Relaxed structures: Fm-3m LaSb(100) on Im-3m W(110)

2 cells of LaSb(100) on 6 of W(110), with [011] along [1-10]; the film is strained by +2.5% and −3.4% in the plane and +0.3% along its normal. The learned potential PET-MAD placed the film on the substrate, for up to three pairs of terminations. DFT then relaxed up to 6 Å on each side of the interface, with the rest of the substrate held and the rest of the film rigid, and the same atoms of each slab alone.

The interface (8 La, 8 Sb and 36 W atoms), relaxed in r2SCAN+rVV10:
52
Lattice="-3.6475 2.5792 0 -5.4713 -7.7376 0 0 0 38.4" pbc="T T F"
W -7.294 -6.445 7.422
W -4.558 -6.445 7.422
W -5.47 -3.866 7.422
W -2.735 -3.866 7.422
W -3.647 -1.287 7.422
W -0.911 -1.287 7.422
W -5.47 -7.736 9.573
W -6.382 -5.157 9.573
W -3.646 -5.157 9.573
W -4.558 -2.578 9.573
W -1.822 -2.578 9.573
W -2.734 0.001 9.573
W -4.559 -6.448 11.801
W -5.471 -3.869 11.801
W -2.736 -3.869 11.801
W -3.648 -1.29 11.801
W -0.912 -1.29 11.801
W -1.824 1.29 11.801
W -6.375 -5.146 14.026
W -3.639 -5.146 14.044
W -1.833 -2.592 14.044
W -2.745 -0.012 14.026
W -0.001 0 14.011
W -4.56 -2.579 14.073
W -4.539 -6.417 16.241
W -0.935 -1.32 16.241
W -1.825 1.29 16.16
W -5.467 -3.861 16.308
W -3.654 -1.297 16.308
W -2.737 -3.868 16.387
W -0.001 0 18.276
W -6.427 -5.218 18.387
W -2.695 0.06 18.387
W -3.688 -5.213 18.604
W -4.561 -2.579 18.628
W -1.786 -2.524 18.604
Sb -5.785 -4.306 20.835
Sb -3.342 -0.851 20.835
La -0.004 0 21.049
La -2.739 -3.868 21.493
Sb -0.009 0.001 24.316
La -5.935 -4.512 24.46
La -3.2 -0.644 24.461
Sb -2.744 -3.867 24.593
Sb -5.94 -4.512 27.696
La -2.741 -3.868 27.727
Sb -3.204 -0.643 27.696
La -0.005 0.001 27.727
La -5.936 -4.508 30.859
La -3.2 -0.639 30.859
Sb -2.745 -3.863 31.023
Sb -0.009 0.006 31.023

The strained slab of Fm-3m LaSb(100) alone (8 La and 8 Sb atoms), relaxed in r2SCAN+rVV10:
16
Lattice="-3.6475 2.5792 0 -5.4713 -7.7376 0 0 0 23.04" pbc="T T F"
Sb -5.943 -4.516 6.584
Sb -3.208 -0.648 6.584
La -2.751 -3.872 6.703
La -0.015 -0.003 6.704
La -5.941 -4.52 9.86
Sb -2.751 -3.874 9.897
La -3.206 -0.651 9.86
Sb -0.016 -0.005 9.897
Sb -5.946 -4.522 13.13
Sb -3.211 -0.653 13.13
La -2.748 -3.878 13.161
La -0.012 -0.009 13.161
La -5.942 -4.517 16.293
La -3.206 -0.649 16.293
Sb -2.752 -3.872 16.457
Sb -0.016 -0.004 16.457
